Relaxed structures from a DFT study of ZnCl adsorbed on Ru(0001)

They can include metastable forms and reference structures, such as a clean host or a free molecule. Learned potentials proposed many of the starting structures, and made any amorphous part.

A slab (ClRu64Zn), relaxed in rev-vdW-DF2 with the first 32 atoms held:
66
Lattice="10.8425 0 0 -5.4212 9.3898 0 0 0 25" pbc="T T F"
Ru 0 1.565 6
Ru 2.711 1.565 6
Ru 5.421 1.565 6
Ru 8.132 1.565 6
Ru -1.355 3.912 6
Ru 1.355 3.912 6
Ru 4.066 3.912 6
Ru 6.777 3.912 6
Ru -2.711 6.26 6
Ru 0 6.26 6
Ru 2.711 6.26 6
Ru 5.421 6.26 6
Ru -4.066 8.607 6
Ru -1.355 8.607 6
Ru 1.355 8.607 6
Ru 4.066 8.607 6
Ru 1.355 0.783 8.138
Ru 4.066 0.783 8.138
Ru 6.777 0.783 8.138
Ru 9.487 0.783 8.138
Ru 0 3.13 8.138
Ru 2.711 3.13 8.138
Ru 5.421 3.13 8.138
Ru 8.132 3.13 8.138
Ru -1.355 5.477 8.138
Ru 1.355 5.477 8.138
Ru 4.066 5.477 8.138
Ru 6.777 5.477 8.138
Ru -2.711 7.825 8.138
Ru 0 7.825 8.138
Ru 2.711 7.825 8.138
Ru 5.421 7.825 8.138
Ru 0.007 1.561 10.27
Ru 2.717 1.559 10.277
Ru 5.427 1.561 10.271
Ru 8.138 1.562 10.269
Ru -1.349 3.909 10.269
Ru 1.362 3.904 10.262
Ru 4.072 3.904 10.261
Ru 6.783 3.909 10.268
Ru -2.704 6.257 10.271
Ru 0.001 6.258 10.26
Ru 2.716 6.257 10.275
Ru 5.432 6.26 10.261
Ru -4.058 8.605 10.277
Ru -1.35 8.604 10.278
Ru 1.357 8.607 10.26
Ru 4.076 8.606 10.262
Ru 1.358 0.781 12.336
Ru 4.07 0.782 12.335
Ru 6.781 0.777 12.331
Ru 9.488 0.778 12.33
Ru 0.005 3.131 12.33
Ru 2.713 3.129 12.336
Ru 5.422 3.133 12.33
Ru 8.132 3.13 12.329
Ru -1.349 5.476 12.331
Ru 1.347 5.471 12.338
Ru 4.08 5.469 12.338
Ru 6.775 5.475 12.33
Ru -2.708 7.822 12.335
Ru 0.004 7.822 12.336
Ru 2.712 7.835 12.338
Ru 5.424 7.823 12.336
Zn 2.727 6.25 14.488
Cl 2.71 6.258 16.607

A slab (ClRu64Zn), relaxed in rev-vdW-DF2 with the first 32 atoms held:
66
Lattice="10.8425 0 0 -5.4212 9.3898 0 0 0 25" pbc="T T F"
Ru 0 1.565 6
Ru 2.711 1.565 6
Ru 5.421 1.565 6
Ru 8.132 1.565 6
Ru -1.355 3.912 6
Ru 1.355 3.912 6
Ru 4.066 3.912 6
Ru 6.777 3.912 6
Ru -2.711 6.26 6
Ru 0 6.26 6
Ru 2.711 6.26 6
Ru 5.421 6.26 6
Ru -4.066 8.607 6
Ru -1.355 8.607 6
Ru 1.355 8.607 6
Ru 4.066 8.607 6
Ru 1.355 0.783 8.138
Ru 4.066 0.783 8.138
Ru 6.777 0.783 8.138
Ru 9.487 0.783 8.138
Ru 0 3.13 8.138
Ru 2.711 3.13 8.138
Ru 5.421 3.13 8.138
Ru 8.132 3.13 8.138
Ru -1.355 5.477 8.138
Ru 1.355 5.477 8.138
Ru 4.066 5.477 8.138
Ru 6.777 5.477 8.138
Ru -2.711 7.825 8.138
Ru 0 7.825 8.138
Ru 2.711 7.825 8.138
Ru 5.421 7.825 8.138
Ru 0.007 1.559 10.27
Ru 2.717 1.561 10.27
Ru 5.428 1.56 10.27
Ru 8.138 1.554 10.261
Ru -1.349 3.909 10.266
Ru 1.364 3.909 10.27
Ru 4.071 3.909 10.269
Ru 6.783 3.909 10.267
Ru -2.704 6.256 10.267
Ru 0.013 6.26 10.261
Ru 2.718 6.256 10.277
Ru 5.421 6.26 10.259
Ru -4.06 8.605 10.269
Ru -1.348 8.604 10.27
Ru 1.362 8.603 10.273
Ru 4.073 8.603 10.277
Ru 1.358 0.782 12.331
Ru 4.068 0.782 12.331
Ru 6.78 0.783 12.333
Ru 9.49 0.784 12.332
Ru 0.001 3.13 12.334
Ru 2.712 3.128 12.331
Ru 5.427 3.132 12.335
Ru 8.135 3.114 12.337
Ru -1.339 5.483 12.337
Ru 1.355 5.474 12.332
Ru 4.072 5.473 12.333
Ru 6.768 5.482 12.339
Ru -2.709 7.819 12.335
Ru 0.002 7.822 12.333
Ru 2.714 7.823 12.335
Ru 5.428 7.822 12.333
Zn -2.705 4.693 14.489
Cl -2.679 4.69 16.607

A slab (ClRu64Zn), relaxed in rev-vdW-DF2 with the first 32 atoms held:
66
Lattice="10.8425 0 0 -5.4212 9.3898 0 0 0 25" pbc="T T F"
Ru 0 1.565 6
Ru 2.711 1.565 6
Ru 5.421 1.565 6
Ru 8.132 1.565 6
Ru -1.355 3.912 6
Ru 1.355 3.912 6
Ru 4.066 3.912 6
Ru 6.777 3.912 6
Ru -2.711 6.26 6
Ru 0 6.26 6
Ru 2.711 6.26 6
Ru 5.421 6.26 6
Ru -4.066 8.607 6
Ru -1.355 8.607 6
Ru 1.355 8.607 6
Ru 4.066 8.607 6
Ru 1.355 0.783 8.138
Ru 4.066 0.783 8.138
Ru 6.777 0.783 8.138
Ru 9.487 0.783 8.138
Ru 0 3.13 8.138
Ru 2.711 3.13 8.138
Ru 5.421 3.13 8.138
Ru 8.132 3.13 8.138
Ru -1.355 5.477 8.138
Ru 1.355 5.477 8.138
Ru 4.066 5.477 8.138
Ru 6.777 5.477 8.138
Ru -2.711 7.825 8.138
Ru 0 7.825 8.138
Ru 2.711 7.825 8.138
Ru 5.421 7.825 8.138
Ru 0.005 1.561 10.269
Ru 2.716 1.562 10.267
Ru 5.427 1.562 10.266
Ru 8.14 1.562 10.269
Ru -1.348 3.909 10.276
Ru 1.355 3.913 10.259
Ru 4.072 3.909 10.267
Ru 6.789 3.913 10.261
Ru -2.704 6.256 10.273
Ru 0.006 6.256 10.276
Ru 2.716 6.258 10.268
Ru 5.428 6.257 10.27
Ru -4.06 8.603 10.27
Ru -1.349 8.597 10.261
Ru 1.362 8.602 10.269
Ru 4.072 8.604 10.27
Ru 1.361 0.784 12.335
Ru 4.069 0.767 12.337
Ru 6.777 0.782 12.334
Ru 9.488 0.781 12.331
Ru 0.006 3.126 12.333
Ru 2.701 3.135 12.338
Ru 5.437 3.135 12.337
Ru 8.131 3.127 12.332
Ru -1.352 5.476 12.335
Ru 1.362 5.474 12.333
Ru 4.067 5.472 12.334
Ru 6.778 5.474 12.333
Ru -2.708 7.826 12.333
Ru 0.002 7.827 12.332
Ru 2.713 7.825 12.331
Ru 5.422 7.824 12.33
Zn 4.065 2.349 14.489
Cl 4.066 2.352 16.608

A slab (ClRu64Zn), relaxed in rev-vdW-DF2 with the first 32 atoms held:
66
Lattice="10.8425 0 0 -5.4212 9.3898 0 0 0 25" pbc="T T F"
Ru 0 1.565 6
Ru 2.711 1.565 6
Ru 5.421 1.565 6
Ru 8.132 1.565 6
Ru -1.355 3.912 6
Ru 1.355 3.912 6
Ru 4.066 3.912 6
Ru 6.777 3.912 6
Ru -2.711 6.26 6
Ru 0 6.26 6
Ru 2.711 6.26 6
Ru 5.421 6.26 6
Ru -4.066 8.607 6
Ru -1.355 8.607 6
Ru 1.355 8.607 6
Ru 4.066 8.607 6
Ru 1.355 0.783 8.138
Ru 4.066 0.783 8.138
Ru 6.777 0.783 8.138
Ru 9.487 0.783 8.138
Ru 0 3.13 8.138
Ru 2.711 3.13 8.138
Ru 5.421 3.13 8.138
Ru 8.132 3.13 8.138
Ru -1.355 5.477 8.138
Ru 1.355 5.477 8.138
Ru 4.066 5.477 8.138
Ru 6.777 5.477 8.138
Ru -2.711 7.825 8.138
Ru 0 7.825 8.138
Ru 2.711 7.825 8.138
Ru 5.421 7.825 8.138
Ru 0.011 1.559 10.265
Ru 2.712 1.565 10.268
Ru 5.432 1.561 10.269
Ru 8.133 1.555 10.275
Ru -1.35 3.913 10.263
Ru 1.368 3.913 10.273
Ru 4.073 3.903 10.274
Ru 6.777 3.906 10.268
Ru -2.702 6.251 10.278
Ru 0.008 6.257 10.257
Ru 2.714 6.258 10.272
Ru 5.426 6.261 10.261
Ru -4.066 8.608 10.26
Ru -1.344 8.604 10.26
Ru 1.366 8.604 10.279
Ru 4.07 8.596 10.283
Ru 1.387 0.763 12.325
Ru 4.068 0.779 12.328
Ru 6.744 0.762 12.332
Ru 9.493 0.777 12.344
Ru 0.004 3.129 12.342
Ru 2.724 3.13 12.328
Ru 5.41 3.126 12.333
Ru 8.13 3.116 12.343
Ru -1.314 5.495 12.341
Ru 1.36 5.485 12.327
Ru 4.069 5.476 12.331
Ru 6.728 5.456 12.339
Ru 0.008 7.826 12.334
Ru 2.708 7.808 12.332
Ru 5.431 7.812 12.332
Ru -2.708 7.876 12.335
Cl -1.341 2.33 14.269
Zn -2.744 6.288 14.363

A slab (ClRu64Zn), relaxed in rev-vdW-DF2 with the first 32 atoms held:
66
Lattice="10.8425 0 0 -5.4212 9.3898 0 0 0 25" pbc="T T F"
Ru 0 1.565 6
Ru 2.711 1.565 6
Ru 5.421 1.565 6
Ru 8.132 1.565 6
Ru -1.355 3.912 6
Ru 1.355 3.912 6
Ru 4.066 3.912 6
Ru 6.777 3.912 6
Ru -2.711 6.26 6
Ru 0 6.26 6
Ru 2.711 6.26 6
Ru 5.421 6.26 6
Ru -4.066 8.607 6
Ru -1.355 8.607 6
Ru 1.355 8.607 6
Ru 4.066 8.607 6
Ru 1.355 0.783 8.138
Ru 4.066 0.783 8.138
Ru 6.777 0.783 8.138
Ru 9.487 0.783 8.138
Ru 0 3.13 8.138
Ru 2.711 3.13 8.138
Ru 5.421 3.13 8.138
Ru 8.132 3.13 8.138
Ru -1.355 5.477 8.138
Ru 1.355 5.477 8.138
Ru 4.066 5.477 8.138
Ru 6.777 5.477 8.138
Ru -2.711 7.825 8.138
Ru 0 7.825 8.138
Ru 2.711 7.825 8.138
Ru 5.421 7.825 8.138
Ru 4.072 8.606 10.245
Ru 0.001 1.566 10.272
Ru 2.715 1.554 10.264
Ru 5.429 1.558 10.268
Ru 8.14 1.567 10.274
Ru -1.35 3.91 10.267
Ru 1.359 3.911 10.269
Ru 4.071 3.913 10.262
Ru 6.786 3.909 10.273
Ru -2.703 6.256 10.275
Ru 0.001 6.257 10.265
Ru 2.711 6.257 10.271
Ru 5.436 6.257 10.273
Ru -4.056 8.598 10.277
Ru -1.349 8.6 10.277
Ru 1.357 8.602 10.271
Ru 1.388 0.797 12.321
Ru 4.073 0.781 12.329
Ru 6.748 0.797 12.319
Ru 0.006 3.143 12.331
Ru 2.718 3.07 12.334
Ru 5.425 3.13 12.331
Ru 8.132 3.139 12.329
Ru -1.356 5.471 12.337
Ru 1.308 5.492 12.345
Ru 4.108 5.458 12.335
Ru 6.789 5.461 12.331
Ru -2.694 7.82 12.33
Ru -0.004 7.822 12.329
Ru 2.714 7.825 12.349
Ru 9.489 0.79 12.351
Ru 5.425 7.821 12.35
Cl 4.087 8.636 14.272
Zn 2.693 4.66 14.375
